Relaxed structures from a DFT study of an N vacancy near the interface of Si3N4 on the polar faces of GaN

They can include metastable forms and reference structures, such as a clean host or a free molecule. Learned potentials proposed many of the starting structures, and made any amorphous part.

A periodic cell (Ga150H42N291Si100, charge +3), relaxed in HSE06:
583
Lattice="11.0371 11.4701 0 -11.9201 11.4701 0 -0.2932 -0.2245 23.9293" pbc="T T T"
H -4.257 10.316 0.021
H 7.241 10.299 0.018
N -1.761 12.71 0.441
N 9.716 12.703 0.442
N 0.021 6.628 0.538
N -0.414 18.101 0.534
N -2.31 4.401 0.675
N -2.735 15.877 0.677
N 0.765 3.56 0.825
N 2.17 8.875 0.82
N -0.942 9.66 0.764
N -7.175 11.089 0.773
N 4.302 11.093 0.773
N -4.927 13.439 0.82
N 6.546 13.438 0.824
N -8.082 14.185 0.831
N 3.394 14.188 0.83
N 0.318 15.039 0.828
N -5.786 16.454 0.756
N 5.682 16.453 0.752
N 1.72 20.327 0.826
N -1.386 21.107 0.781
N 3.07 5.77 0.912
N -3.206 7.357 0.908
N -6.224 8.081 0.893
N 5.265 8.083 0.897
N -10.234 11.9 0.867
N 1.242 11.911 0.868
N 2.609 17.248 0.882
N -3.615 18.83 0.921
N -4.068 10.408 1.008
N 7.415 10.404 1.006
Ga -1.389 7.868 1.229
Ga -3.181 13.98 1.237
Ga 8.293 13.955 1.231
Ga 0.397 1.669 1.344
Ga -0.547 4.838 1.346
Ga 1.808 7.044 1.258
Ga -2.262 10.995 1.297
Ga 9.228 10.968 1.306
Ga -0.043 13.164 1.349
Ga -1.785 19.309 1.339
Ga -3.652 5.557 1.438
Ga 4.779 6.264 1.406
Ga 0.838 10.197 1.38
Ga -5.4 11.747 1.442
Ga 6.085 11.739 1.435
Ga -8.541 12.37 1.44
Ga 2.937 12.381 1.441
Ga -6.229 14.648 1.395
Ga 5.238 14.648 1.394
Ga -0.968 16.351 1.403
Ga -4.067 17.034 1.443
Ga 4.303 17.733 1.402
Ga 1.332 18.501 1.355
Ga 0.394 21.646 1.38
Ga 2.584 4.066 1.452
Ga -7.574 9.341 1.483
Ga 3.929 9.35 1.485
Ga 2.134 15.554 1.454
Ga -4.502 8.628 1.55
Ga 7.006 8.617 1.553
N 0.35 1.744 3.335
N -0.516 4.825 3.324
N -1.401 7.873 3.275
N -2.265 10.945 3.291
N 9.218 10.939 3.294
N -0.089 13.217 3.334
N -3.126 13.982 3.264
N 8.357 13.977 3.267
N -0.954 16.306 3.329
N 1.246 18.562 3.346
N -1.816 19.318 3.306
N 2.568 4.001 3.407
N -3.603 5.552 3.373
N 4.821 6.32 3.386
N 1.713 7.103 3.359
N -7.575 9.367 3.406
N 3.909 9.367 3.412
N 0.81 10.123 3.366
N -5.391 11.668 3.401
N 6.091 11.665 3.395
N -8.445 12.42 3.399
N 3.032 12.421 3.4
N -6.27 14.735 3.364
N 5.208 14.736 3.363
N 2.125 15.472 3.401
N -4.044 17.024 3.369
N 4.373 17.789 3.379
N 0.368 21.591 3.358
N -4.481 8.617 3.462
N 7.002 8.615 3.461
Ga -0.052 6.622 3.567
Ga 3.047 5.792 3.944
Ga -0.956 9.678 3.945
Ga -4.907 13.47 3.943
Ga 6.56 13.466 3.932
Ga 0.815 3.492 3.972
Ga -2.291 4.26 3.953
Ga -3.154 7.334 3.986
Ga -6.267 8.084 4.042
Ga 5.238 8.088 4.049
Ga 2.131 8.892 4.005
Ga -4.031 10.437 3.995
Ga 7.456 10.428 3.999
Ga -7.138 11.156 4.049
Ga 4.346 11.171 4.041
Ga -10.234 11.911 3.963
Ga 1.24 11.939 3.973
Ga -1.832 12.725 3.976
Ga 9.647 12.699 3.982
Ga -8.01 14.196 4.021
Ga 3.453 14.211 4.019
Ga 0.358 14.989 3.99
Ga -2.706 15.744 3.97
Ga -5.803 16.496 4.005
Ga 5.646 16.5 4.012
Ga 2.575 17.278 3.967
Ga -0.496 18.073 4.009
Ga -3.565 18.806 4.008
Ga 1.674 20.328 4.013
Ga -1.392 21.113 3.969
N 0.826 3.501 5.94
N -2.275 4.278 5.92
N 3.03 5.79 5.932
N -3.134 7.334 5.942
N -0.944 9.665 5.922
N -10.22 11.911 5.946
N -1.825 12.714 5.944
N -4.911 13.455 5.922
N 6.549 13.458 5.914
N 0.368 14.984 5.947
N -2.701 15.749 5.924
N 2.579 17.274 5.938
N -1.395 21.117 5.931
N -1.386 1.226 5.955
N -5.359 5.036 5.957
N -6.267 8.091 5.98
N 5.222 8.096 5.99
N 2.127 8.891 5.964
N -4.02 10.411 5.956
N 7.45 10.417 5.955
N -7.134 11.156 5.994
N 4.342 11.177 5.988
N 1.243 11.925 5.956
N -8.02 14.213 5.976
N 3.457 14.217 5.972
N -5.79 16.49 5.951
N -0.509 18.053 5.957
N -3.579 18.815 5.952
N 1.686 20.339 5.963
Ga 0.394 1.654 6.628
Ga 2.597 4.006 6.623
Ga -3.617 5.547 6.587
Ga 4.857 6.287 6.602
Ga 7.017 8.627 6.578
Ga -4.543 8.65 6.58
Ga -7.601 9.373 6.612
Ga 3.948 9.419 6.619
Ga -10.671 10.132 6.617
Ga 0.812 10.178 6.647
Ga 9.213 10.896 6.612
Ga -2.291 10.986 6.615
Ga -5.368 11.687 6.599
Ga 6.119 11.679 6.599
Ga -8.467 12.427 6.622
Ga 3 12.45 6.622
Ga -0.058 13.217 6.623
Ga 8.277 13.906 6.588
Ga -3.163 13.981 6.583
Ga -6.239 14.705 6.592
Ga 5.219 14.716 6.591
Ga 2.131 15.499 6.597
Ga -0.938 16.262 6.589
Ga -4.019 17.024 6.563
Ga 4.328 17.765 6.599
Ga 1.267 18.55 6.59
Ga -1.815 19.345 6.6
Ga -0.597 4.386 6.731
Ga 2.105 7.194 6.727
Ga -1.672 8.171 6.746
N -2.721 2.5 8.532
N -3.605 5.563 8.508
N -6.693 6.288 8.543
N 4.783 6.286 8.54
N 1.721 7.088 8.546
N -4.481 8.624 8.515
N 6.992 8.627 8.518
N -7.588 9.355 8.547
N 3.886 9.354 8.548
N -3.164 13.967 8.532
N -6.254 14.706 8.539
N 5.224 14.705 8.539
N -0.93 16.26 8.538
N -4.043 17.035 8.497
N 1.273 18.557 8.53
N -1.815 19.375 8.547
N 0.387 1.73 8.59
N 2.576 4.016 8.565
N -0.495 4.783 8.551
N -1.383 7.909 8.567
N -10.666 10.145 8.585
N 0.81 10.146 8.6
N -2.263 10.905 8.567
N 9.212 10.909 8.569
N -5.372 11.663 8.557
N 6.105 11.664 8.556
N -8.476 12.433 8.573
N 3.003 12.434 8.573
N -0.055 13.198 8.591
N 2.134 15.488 8.554
Ga -0.058 6.6 9.139
Ga -2.713 15.773 9.132
Ga -0.498 18.07 9.141
Ga -3.585 18.823 9.125
Ga -1.396 1.218 9.206
Ga -2.317 4.291 9.173
Ga -5.374 5.011 9.171
Ga 3.039 5.77 9.242
Ga -3.188 7.338 9.166
Ga -6.26 8.079 9.15
Ga 5.24 8.082 9.154
Ga -9.349 8.854 9.226
Ga -4.041 10.402 9.203
Ga 7.442 10.395 9.198
Ga -7.16 11.135 9.183
Ga 4.32 11.149 9.189
Ga -1.836 12.711 9.203
Ga -4.926 13.448 9.193
Ga 6.539 13.445 9.2
Ga -8.009 14.205 9.228
Ga 3.45 14.223 9.222
Ga 0.39 14.99 9.244
Ga -5.782 16.479 9.168
Ga 2.564 17.269 9.204
Ga 0.863 3.484 9.288
Ga 2.139 8.896 9.266
Ga -0.926 9.723 9.343
Ga -10.209 11.896 9.289
Ga 1.266 11.929 9.292
Ga -1.376 21.144 9.291
N -0.061 6.63 11.04
N -3.578 18.844 11.035
N -1.418 1.241 11.136
N -2.281 4.338 11.069
N -5.338 4.978 11.113
N -3.137 7.372 11.054
N -6.231 8.042 11.078
N 5.243 8.041 11.08
N -7.199 11.087 11.113
N 4.279 11.086 11.116
N -1.86 12.709 11.135
N -2.722 15.808 11.05
N -5.78 16.449 11.11
N 2.563 17.27 11.144
N -0.502 18.102 11.056
N 0.829 3.525 11.249
N 3.005 5.799 11.159
N -9.333 8.829 11.177
N 2.146 8.83 11.193
N -4.049 10.392 11.163
N 7.427 10.392 11.161
N -4.928 13.43 11.153
N 6.551 13.431 11.156
N -8.024 14.223 11.173
N 3.454 14.223 11.17
N 0.387 14.996 11.235
N -0.928 9.742 11.334
N -10.207 11.891 11.256
N 1.271 11.89 11.258
N -1.369 21.21 11.317
Ga -2.708 2.553 11.716
Ga -0.518 4.864 11.674
Ga -3.62 5.617 11.745
Ga -6.687 6.247 11.717
Ga 4.807 6.247 11.724
Ga -1.389 7.894 11.749
Ga -4.489 8.589 11.722
Ga 7.001 8.581 11.712
Ga -5.448 11.629 11.725
Ga 6.035 11.625 11.728
Ga -3.147 14.036 11.703
Ga -0.96 16.336 11.659
Ga -4.045 17.09 11.723
Ga -1.83 19.361 11.737
Ga 1.674 7.049 11.832
Ga -7.551 9.276 11.759
Ga 3.94 9.28 11.772
Ga -6.252 14.682 11.788
Ga 5.219 14.68 11.79
Ga 1.23 18.519 11.821
Ga 0.351 1.695 11.858
Ga 2.614 4.042 11.947
Ga -2.363 11.011 11.898
Ga 9.126 10.994 11.879
Ga -8.435 12.422 11.869
Ga 3.043 12.431 11.869
Ga -0.091 13.183 11.851
Ga 2.162 15.521 11.93
Ga -10.551 10.095 12.017
Ga 0.934 10.11 12.038
H 0.212 1.509 13.398
H -8.212 12.571 13.445
H 3.263 12.566 13.445
H -0.23 12.973 13.39
N -2.972 14.417 13.549
N -2.527 2.946 13.557
N -0.677 5.193 13.592
N -3.391 5.766 13.644
N -6.457 6.087 13.605
N 5.018 6.089 13.61
N -1.483 7.806 13.633
N -4.496 8.266 13.599
N 6.982 8.269 13.595
N -5.807 11.487 13.556
N 5.669 11.485 13.557
N -1.122 16.663 13.587
N -3.835 17.237 13.632
N -1.927 19.279 13.629
N 1.396 7.128 13.74
N -7.42 8.67 13.742
N 4.058 8.673 13.746
N 0.955 18.597 13.739
N 2.954 4.275 13.808
N 2.511 15.744 13.8
N -2.887 11.462 13.937
N 8.591 11.463 13.938
N -6.339 14.594 13.876
N 5.138 14.592 13.875
H -0.013 4.529 14.021
N -9.912 9.81 13.956
N 1.564 9.809 13.961
H -0.457 16 14.013
Si -2.32 4.565 14.093
H -7.214 9.6 14.133
H 4.265 9.602 14.141
H -5.369 14.85 14.093
H 6.107 14.848 14.095
Si -2.762 16.038 14.083
Si -3.079 7.408 14.162
Si -5.985 7.596 14.201
Si 5.498 7.598 14.203
Si -3.52 18.878 14.155
Si -0.219 6.83 14.276
Si -0.663 18.3 14.268
Si -7.362 16.108 14.372
Si 4.111 16.108 14.367
H 0.463 2.648 14.475
Si 2.383 8.332 14.489
H -2.149 10.972 14.496
H 9.329 10.969 14.491
H 0.019 14.119 14.468
Si 1.939 19.801 14.484
Si -4.512 11.177 14.628
Si 6.966 11.174 14.627
Si -6.296 12.807 14.602
Si 5.181 12.806 14.604
Si -3.072 13.188 14.719
Si 8.409 13.181 14.723
N 0.56 3.4 15.158
N 0.118 14.867 15.155
Si 2.182 3.906 15.282
Si -10.577 10.594 15.254
Si 0.9 10.595 15.259
N -4.646 12.84 15.295
N 6.832 12.839 15.294
Si 1.738 15.378 15.274
N -10.389 12.271 15.508
N 1.088 12.27 15.509
N -0.802 10.644 15.677
N -2.71 15.786 15.746
N -1.241 22.115 15.675
N -2.264 4.318 15.754
N 2.932 14.209 15.846
N -1.363 1.833 15.91
N -5.783 7.641 15.908
N 5.694 7.642 15.909
N -3.008 7.852 15.86
N -4.886 10.168 15.927
N 6.59 10.168 15.927
N -7.252 11.936 15.906
N 4.224 11.935 15.906
N -1.808 13.304 15.907
N -8.545 14.208 15.85
N -3.453 19.32 15.857
N -0.389 6.779 16.018
N -0.833 18.249 16.013
N -7.213 16.296 16.098
N 4.263 16.298 16.093
Si -0.854 3.455 16.181
N -8.671 8.037 16.169
N 2.806 8.037 16.171
Si -1.298 14.928 16.174
Si -0.088 0.798 16.285
Si -0.532 12.271 16.285
Si -8.89 12.645 16.281
Si 2.586 12.648 16.28
H -2.43 5.101 16.371
N 1.953 5.252 16.407
Si -4.441 8.583 16.441
Si 7.039 8.582 16.442
H -2.877 16.569 16.363
N 1.509 16.722 16.403
Si -1.672 7.578 16.902
Si -7.1 7.924 16.902
Si 4.379 7.925 16.905
N -10.187 10.021 16.891
N 1.289 10.02 16.892
Si -6.202 10.861 16.921
Si 5.276 10.861 16.921
Si -2.114 19.045 16.898
Si -7.382 14.805 16.992
Si 4.094 14.807 16.988
H -5.498 13.519 17.075
H 5.978 13.521 17.075
Si 3.447 5.389 17.21
Si 0.496 5.745 17.158
Si 3.002 16.861 17.206
Si 0.052 17.216 17.155
Si -0.363 10.192 17.297
Si -0.801 21.66 17.295
N -7.23 9.574 17.522
N 4.246 9.574 17.522
N -0.403 4.21 17.62
Si -8.965 9.16 17.597
Si 2.514 9.162 17.599
N -0.848 15.68 17.614
N -6.229 13.818 17.725
N 5.246 13.82 17.723
H -4.667 6.044 17.843
H -5.111 17.517 17.846
N -1.173 8.907 17.939
N -9.323 12.82 17.926
N 2.15 12.823 17.924
N -1.616 20.378 17.934
N -0.137 0.307 18.003
N -0.581 11.778 18.003
N -2.076 6.425 18.091
N 4.062 6.696 18.105
N -2.519 17.896 18.09
N 3.622 18.166 18.102
N 3.502 3.998 18.209
N -4.393 8.762 18.153
N 7.084 8.764 18.153
N -5.07 11.583 18.175
N 6.403 11.584 18.175
N 3.058 15.471 18.206
H -9.869 12.079 18.336
H 1.601 12.083 18.332
N 0.605 6.743 18.588
N 0.162 18.214 18.586
H -3.173 13.609 18.666
H 8.296 13.613 18.697
Si -3.547 5.987 18.797
Si -3.989 17.458 18.798
Si -4.106 10.355 18.878
Si 7.369 10.356 18.877
Si -9.241 14.192 18.94
Si 2.234 14.195 18.937
N -1.822 2.205 19.122
Si -1.411 3.886 19.055
N -2.266 13.675 19.118
Si -1.855 15.357 19.051
Si -6.01 12.739 19.154
Si 5.46 12.74 19.152
N -3.117 4.424 19.343
N -9.365 8.842 19.33
N 2.112 8.844 19.333
N -3.561 15.893 19.34
Si -1.111 0.678 19.413
Si -0.909 6.51 19.374
Si -1.553 12.151 19.415
Si -1.351 17.98 19.374
N -2.496 10.667 19.498
N 8.979 10.668 19.495
Si -1.366 9.294 19.638
Si -1.81 20.763 19.633
Si -4.977 8.119 19.714
Si 6.504 8.119 19.716
Si 4.281 6.273 19.824
Si 3.834 17.744 19.821
Si 1.609 7.263 19.929
Si 1.163 18.732 19.932
N 1.305 3.025 19.966
N -6.934 11.396 19.956
N 4.539 11.393 19.956
N 0.865 14.497 19.968
N -0.542 4.977 20.083
N -8.104 13.757 20.127
N 3.379 13.755 20.115
N -0.986 16.445 20.077
N -3.98 6.855 20.248
N -6.491 16.369 20.182
N 4.988 16.369 20.18
N -4.421 18.325 20.25
N 2.566 5.857 20.271
N -1.579 7.77 20.32
N -6.582 7.921 20.269
N 4.897 7.92 20.271
N -4.833 9.745 20.318
N 6.641 9.748 20.316
N 2.124 17.328 20.269
N -2.023 19.241 20.316
Si -4.371 4.041 20.428
N -5.52 13.944 20.366
N 5.958 13.943 20.365
Si -4.807 15.511 20.433
N -9.775 11.782 20.502
N 1.7 11.785 20.502
Si 1.138 4.654 20.602
N -0.023 9.883 20.594
Si -9.757 10.056 20.57
Si 1.721 10.06 20.574
Si 0.689 16.127 20.607
N -0.465 21.355 20.582
Si -6.692 9.732 20.798
Si 4.786 9.732 20.798
Si -8.142 12.193 20.797
Si 3.333 12.197 20.795
Si -7.02 14.828 20.755
Si 4.455 14.828 20.752
Si 1.137 1.593 21.045
Si 0.693 13.068 21.047
N -0.484 0.932 21.136
H -0.379 10.7 21.103
N -0.926 12.402 21.134
H -0.822 22.164 21.102
Si -2.791 7.372 21.46
N 0.698 7.36 21.549
H 0.156 8.222 21.498
Si -3.228 18.84 21.465
N 0.256 18.831 21.546
H -0.291 19.69 21.493
N -8.334 9.883 21.666
N 3.141 9.879 21.672
Si -4.213 10.084 21.913
Si 7.265 10.084 21.91
N 7.931 11.744 22.146
N -4.119 4.298 22.17
N -3.545 11.74 22.152
N -4.555 15.769 22.173
N 0.781 4.824 22.321
N -3.278 8.731 22.335
N 8.201 8.736 22.327
N 0.336 16.298 22.319
N -1.937 6.022 22.364
N -5.942 10.139 22.403
N 5.534 10.141 22.402
H 7.121 12.297 22.442
N -7.401 15.1 22.415
N 4.072 15.099 22.41
N -2.375 17.494 22.359
Si -1.67 1.249 22.486
N 1.677 2.293 22.535
N -1.357 3.029 22.525
H -4.353 12.291 22.458
N -7.843 12.401 22.475
N 3.632 12.405 22.473
Si -2.111 12.728 22.488
N 1.232 13.766 22.537
N -1.799 14.5 22.52
H -5.991 6.122 22.56
H 5.487 6.12 22.565
Si -0.175 6.223 22.602
Si -0.609 17.702 22.631
Si -2.516 4.388 22.818
Si -2.948 15.866 22.828
Si -7.423 10.821 22.947
Si 4.055 10.826 22.945
Si -6.13 16.19 22.927
Si 5.337 16.191 22.923
Si 0.382 3.341 23.022
Si -8.488 13.87 23.033
Si 2.981 13.873 23.034
Si -0.063 14.821 23.032
H 1.943 8.69 23.729
H -1.29 9.455 23.673
H 1.482 20.103 23.735
H -1.753 20.863 23.691
H -3.584 7.295 23.828
H -6.477 7.914 23.804
H 5.017 7.916 23.808
H -3.957 18.771 23.841
